Relaxed surfaces of Na2NbSi4O11 (I4/m)

Miller indices refer to the conventional cell with roughly a = 10.8 Å, c = 8.1 Å. A slab's termination, or an adsorbate's site, needn't be the most stable one. Unless it was free, the lattice is the bulk crystal's, which may come from another functional.

A (100) slab (8 Na, 4 Nb, 44 O and 16 Si atoms), relaxed in r2SCAN:
72
Lattice="7.8812 0 0 0 10.9353 0 0 0 24.6396" pbc="T T F"
O 0.004 10.773 6.834
Si 1.539 10.638 7.407
Si 6.351 10.644 7.409
Na 7.864 4.29 7.508
O 1.738 6.02 7.739
O 6.134 6.012 7.754
Na 7.871 7.54 8.031
O 2.016 1.08 8.1
O 5.875 1.091 8.092
O 1.505 9.418 8.503
O 6.382 9.426 8.508
O 1.806 3.523 9.01
O 6.084 3.527 9.024
O 3.945 8.786 9.205
Si 2.359 2.071 9.353
Si 5.53 2.072 9.353
Nb 1.976 5.53 9.423
Nb 5.854 5.529 9.435
O 3.945 2.007 9.648
O 3.938 5.467 9.6
O 0.007 5.464 9.682
Si 2.426 8.857 9.75
Si 5.462 8.859 9.752
O 1.843 7.446 10.203
O 6.047 7.446 10.201
O 1.576 1.516 10.672
O 6.317 1.512 10.666
Na 0 3.482 11.046
O 2.41 9.929 10.973
O 5.478 9.927 10.979
O 1.79 4.914 11.572
O 6.097 4.925 11.569
Si 1.535 0.203 11.661
Si 6.353 0.204 11.663
Na 0.001 6.76 11.662
O 0.004 10.611 11.68
Si 2.413 5.264 12.976
Si 5.475 5.264 12.979
O 3.944 5.791 12.959
Na 3.942 9.643 12.977
O 2.156 0.543 13.07
O 5.731 0.553 13.068
Na 3.941 1.986 13.594
O 1.537 6.476 13.661
O 6.351 6.474 13.666
O 2.376 3.956 13.974
O 5.516 3.951 13.968
O 2.106 8.957 14.439
O 5.784 8.957 14.437
Si 1.522 7.544 14.887
Si 6.366 7.546 14.89
O 3.948 0.003 14.958
O 7.878 0.001 15.04
O 0.004 3.461 14.992
Nb 1.913 10.874 15.205
Nb 5.917 10.873 15.217
Si 1.589 3.396 15.286
Si 6.3 3.397 15.287
O 0.004 7.617 15.435
O 2.143 1.94 15.616
O 5.747 1.945 15.629
O 2.441 6.977 16.131
O 5.446 6.985 16.136
O 1.935 4.376 16.547
O 5.957 4.388 16.54
Na 3.931 8.863 16.609
O 2.193 10.391 16.886
O 5.678 10.383 16.901
Na 3.923 1.178 17.131
Si 2.41 5.759 17.231
Si 5.479 5.765 17.232
O 3.944 5.63 17.806

A (001) slab (12 Na, 6 Nb, 66 O and 24 Si atoms, net moment 2.8 μB), relaxed in r2SCAN with the first 36 atoms held:
108
Lattice="10.9353 0 0 0 10.9353 0 0 0 25.1289" pbc="T T F"
O 6.917 1.025 11.351
Si 5.658 2.072 11.365
O 1.025 4.019 11.351
Si 2.072 5.277 11.365
Si 8.863 5.658 11.365
O 9.91 6.917 11.351
Si 5.277 8.863 11.365
O 4.019 9.91 11.351
O 2.006 0.636 11.625
O 10.299 2.006 11.625
O 0.636 8.929 11.625
O 8.929 10.299 11.625
Nb 0 0 11.84
Nb 5.468 5.468 11.776
O 6.104 3.462 11.991
O 3.462 4.831 11.991
O 7.474 6.104 11.991
O 4.831 7.474 11.991
Si 3.396 0.19 12.251
O 4.443 1.449 12.265
Si 10.745 3.396 12.251
O 9.486 4.443 12.265
O 1.449 6.493 12.265
Si 0.19 7.54 12.251
O 6.493 9.486 12.265
Si 7.54 10.745 12.251
O 0 0 13.778
O 7.644 0.348 13.778
O 0.348 3.292 13.778
Na 4.033 3.384 13.778
Na 7.552 4.033 13.778
O 5.468 5.468 13.778
Na 3.384 6.902 13.778
Na 6.902 7.552 13.778
O 10.587 7.644 13.778
O 3.292 10.587 13.778
Si 7.44 0.18 7.102
Si 0.18 3.495 7.102
Si 10.755 7.44 7.102
Si 3.495 10.755 7.102
O 9.019 0.334 7.627
O 0.334 1.916 7.627
O 5.274 3.566 7.597
O 7.369 5.274 7.597
O 3.566 5.661 7.597
O 5.661 7.369 7.597
O 10.601 9.019 7.627
O 1.916 10.601 7.627
O 3.962 1.265 7.804
O 9.671 3.962 7.804
O 1.265 6.973 7.804
O 6.973 9.671 7.804
Nb 0 0 7.889
Nb 5.468 5.468 7.963
O 6.699 1.353 8.062
O 1.353 4.236 8.062
O 9.582 6.699 8.062
O 4.236 9.582 8.062
Si 5.27 2.105 8.263
Si 8.831 5.27 8.263
Si 2.105 5.665 8.263
Si 5.665 8.831 8.263
O 0 0 9.696
Na 8.722 1.897 9.652
Na 1.897 2.214 9.652
Na 9.038 8.722 9.652
Na 2.214 9.038 9.652
O 5.468 5.468 9.775
O 5.08 2.285 9.871
O 8.65 5.08 9.871
O 2.285 5.855 9.871
O 5.855 8.65 9.871
Si 3.371 0.104 15.375
O 4.282 1.474 15.383
Si 10.831 3.371 15.375
O 9.461 4.282 15.383
O 1.474 6.653 15.383
Si 0.104 7.565 15.375
O 6.653 9.461 15.383
Si 7.565 10.831 15.375
O 5.888 3.516 15.505
O 3.516 5.048 15.505
O 7.419 5.888 15.505
O 5.048 7.419 15.505
O 1.932 0.39 15.949
O 10.546 1.932 15.949
Nb 5.468 5.468 15.902
O 0.39 9.003 15.949
O 9.003 10.546 15.949
O 6.798 1.104 16.122
O 1.104 4.137 16.122
O 9.832 6.798 16.122
O 4.137 9.832 16.122
Nb 0 0 16.328
Si 5.514 2.105 16.304
Si 2.105 5.421 16.304
Si 8.83 5.514 16.304
Si 5.421 8.83 16.304
O 5.468 5.468 17.677
O 5.202 2.417 17.81
O 8.518 5.202 17.81
O 2.417 5.733 17.81
O 5.733 8.518 17.81
O 0 0 18.036
Na 7.119 3.57 18.315
Na 3.57 3.816 18.315
Na 7.366 7.119 18.315
Na 3.816 7.366 18.315

A (130) slab (12 Na, 6 Nb, 66 O and 24 Si atoms), relaxed in r2SCAN with the first 46 atoms held:
108
Lattice="7.8812 0 0 3.9406 17.2903 0 0 0 26.2223" pbc="T T F"
O 3.941 0.445 11.025
O 5.728 10.343 11.007
O 10.035 10.343 11.007
Na 3.941 11.897 11.091
Na 7.881 5.478 11.176
Na 3.941 8.354 11.588
Na 7.881 1.935 11.673
O 7.881 13.387 11.74
O 1.787 3.489 11.757
O 6.094 3.489 11.757
O 5.454 17.26 11.896
O 10.309 17.26 11.896
Si 6.354 13.656 12.218
Si 9.408 13.656 12.218
O 3.941 4.83 12.666
Si 2.413 4.351 12.935
Si 5.468 4.351 12.935
O 1.513 5.701 13.141
O 6.368 5.701 13.141
O 2.154 8.27 13.142
O 5.728 8.27 13.142
O 3.941 10.374 13.111
Nb 5.943 10.374 13.111
O 7.881 10.374 13.111
Nb 9.819 10.374 13.111
O 5.728 12.478 13.08
O 10.035 12.478 13.08
O 6.368 15.047 13.081
O 9.394 15.047 13.081
Si 5.468 16.397 13.288
Si 10.295 16.397 13.288
O 3.941 15.919 13.557
Si 6.354 7.093 14.004
Si 9.408 7.093 14.004
O 2.428 3.488 14.326
O 5.454 3.488 14.326
Na 3.941 1.523 14.549
O 7.881 7.362 14.483
O 6.094 17.259 14.465
O 9.668 17.259 14.465
Na 3.941 12.394 14.634
Na 7.881 15.27 15.046
Na 3.941 8.851 15.131
O 7.881 3.013 15.198
O 5.728 10.405 15.215
O 10.035 10.405 15.215
Na 7.892 4.914 7.604
O 1.706 3.206 7.739
O 6.189 3.2 7.728
Na 7.894 1.559 8.095
O 2.288 8.521 8.758
O 5.592 8.524 8.758
O 3.94 15.02 9.016
O 1.785 5.621 9.076
O 6.097 5.624 9.063
Nb 2.007 3.492 9.448
Nb 5.907 3.489 9.439
Si 2.381 7.026 9.519
Si 5.501 7.026 9.515
Si 5.498 14.749 9.455
Si 10.263 14.748 9.455
O 3.943 3.615 9.603
O 7.881 9.653 9.633
O 6.248 16.175 9.641
O 9.511 16.171 9.643
O 7.877 3.65 9.746
O 1.788 1.479 9.786
O 6.093 1.475 9.781
O 3.942 6.831 9.955
Si 6.401 9.197 10.076
Si 9.361 9.197 10.076
Si 2.405 0.228 10.566
Si 5.476 0.227 10.565
O 6.395 7.657 10.765
O 9.369 7.658 10.768
O 5.457 13.883 10.848
O 10.306 13.881 10.848
O 2.424 6.867 15.374
O 5.457 6.865 15.374
O 6.395 13.091 15.457
O 9.369 13.09 15.455
Si 1.535 3.231 15.657
Si 6.346 3.23 15.656
Si 6.401 11.551 16.146
Si 9.361 11.551 16.146
O 3.942 13.918 16.267
O 2.153 1.983 16.441
O 5.728 1.979 16.436
O 7.877 17.098 16.477
O 1.63 4.577 16.579
O 6.248 4.574 16.581
O 7.881 11.095 16.59
O 3.943 17.133 16.619
Si 5.501 13.722 16.707
Si 10.263 13.722 16.703
Si 2.382 6.001 16.767
Si 5.498 5.999 16.767
Nb 5.907 17.259 16.783
Nb 9.888 17.257 16.774
O 9.666 15.128 17.146
O 3.94 5.728 17.206
O 6.097 15.124 17.16
O 5.592 12.224 17.464
O 10.169 12.227 17.464
Na 3.954 1.899 18.128
O 2.249 0.258 18.494
O 5.647 0.252 18.484
Na 7.892 15.834 18.619

A (301) slab (16 Na, 8 Nb, 88 O and 32 Si atoms, net moment 4 μB), relaxed in r2SCAN with the first 59 atoms held:
144
Lattice="10.9353 0 0 5.4677 13.025 0 0 0 27.8808" pbc="T T F"
Si 5.658 10.213 11.505
Nb 10.935 5.394 11.559
Si 3.396 5.847 11.559
O 4.443 9.135 11.692
O 0.636 1.112 11.789
Si 7.54 5.687 11.904
Si 5.277 1.321 11.958
Na 2.084 2.974 12.021
O 8.929 4.932 12.046
O 7.644 7.299 12.056
O 5.119 11.643 12.052
Na 12.37 11.605 12.135
O 4.019 4.52 12.284
O 10.935 7.153 12.373
O 6.917 9.787 12.461
Na 9.501 2.702 12.61
O 5.816 2.663 12.693
O 3.292 7.007 12.689
O 12.941 9.375 12.699
Na 8.851 11.332 12.725
Si 14.331 8.619 12.841
Si 5.658 12.986 12.787
O 4.831 0.169 12.956
O 6.493 5.172 13.053
Si 5.277 4.093 13.24
Si 7.54 8.459 13.186
Nb 10.935 8.912 13.186
O 11.572 4.357 13.289
O 9.91 0.517 13.731
O 6.917 12.533 13.732
O 8.929 8.841 13.854
O 10.935 10.73 14.027
O 12.941 12.619 14.2
O 6.493 7.918 14.323
O 4.019 8.926 14.322
O 4.831 4.078 14.764
Si 11.126 4.342 14.813
Nb 10.935 12.547 14.867
Si 14.331 13 14.867
O 9.91 3.263 15.001
O 11.572 8.266 15.097
Si 7.54 12.84 15.213
Si 5.277 8.474 15.266
Na 13.019 10.128 15.329
O 2.176 1.428 15.365
Na 6.902 5.733 15.444
O 10.587 5.771 15.36
O 8.929 12.085 15.354
O 14.954 11.673 15.592
O 5.468 1.281 15.681
O 12.384 3.915 15.77
Na 9.501 9.855 15.918
O 8.759 1.135 15.997
O 7.474 3.503 16.008
Na 3.384 5.46 16.033
O 5.816 9.816 16.002
Si 8.863 2.747 16.149
Si 11.126 7.114 16.096
O 4.831 7.322 16.265
O 4.722 10.74 7.086
O 9.626 7.152 7.782
O 7.329 11.213 7.846
O 12.39 6.603 8.008
Na 7.733 8.357 8.049
Na 3.51 7.628 8.064
Si 5.592 3.035 8.257
O 10.412 3.068 8.386
Na 8.989 4.988 8.356
O 5.929 7.022 8.393
Si 8.77 11.65 8.382
O 4.379 1.966 8.462
Nb 5.432 11.391 8.514
Si 10.997 7.118 8.564
O 7.498 0.108 8.744
Na 12.537 4.488 8.668
O 10.902 0.271 8.783
O 5.092 4.487 8.769
Si 13.155 11.505 8.858
O 6.887 2.622 9.174
O 9.416 10.365 9.192
Si 5.637 5.904 9.437
O 11.321 8.525 9.406
O 1.95 2.255 9.515
O 14.58 11.191 9.525
O 8.66 12.863 9.495
Si 3.327 1.448 9.589
Nb 10.834 1.98 9.698
Si 7.529 1.288 9.848
O 10.584 6.057 9.866
O 11.933 11.031 9.899
Si 10.764 9.895 9.952
O 6.142 10.229 9.993
O 6.882 5.446 10.431
O 4.345 6.345 10.369
O 8.976 1.607 10.459
O 10.924 3.582 10.927
O 6.533 0.781 11.074
O 3.992 1.753 11.064
O 12.88 5.408 11.068
O 10.397 9.821 11.565
O 6.494 12.314 16.356
Si 2.099 2.601 16.473
Nb 5.498 3.05 16.48
Si 5.294 11.251 16.524
O 11.472 11.616 16.515
O 3.529 3.086 16.997
O 12.415 6.657 16.981
O 9.917 7.678 17.039
O 5.544 4.952 17.155
O 9.529 2.994 17.626
O 1.15 2.083 17.676
O 7.469 7.048 17.792
O 4.817 11.12 18.062
Si 11.182 11.698 18.104
O 5.828 2.51 18.233
Nb 5.581 6.47 18.31
Si 8.972 7.199 18.306
Si 13.062 7.003 18.439
O 10.078 10.508 18.417
O 13.141 8.635 18.507
O 5.171 0.043 18.646
Si 10.795 2.55 18.587
O 3.515 6.242 18.569
O 9.511 5.774 18.893
O 12.556 11.227 18.86
O 11.374 3.966 19.244
O 5.367 8.319 19.161
Na 3.794 3.989 19.306
Si 5.395 1.455 19.514
O 9.279 8.29 19.484
O 11.999 6.52 19.584
Si 12.679 9.766 19.618
Nb 4.833 10 19.646
O 10.502 1.457 19.666
Na 7.371 3.623 19.679
O 5.965 5.499 19.722
Si 10.835 5.388 19.786
Si 10.187 9.607 19.824
Na 1.956 0.9 19.906
O 3.971 1.901 20.042
Na 8.599 0.386 20.114
O 6.727 1.469 20.367
O 14.001 9.981 20.547
O 5.988 10.701 20.709
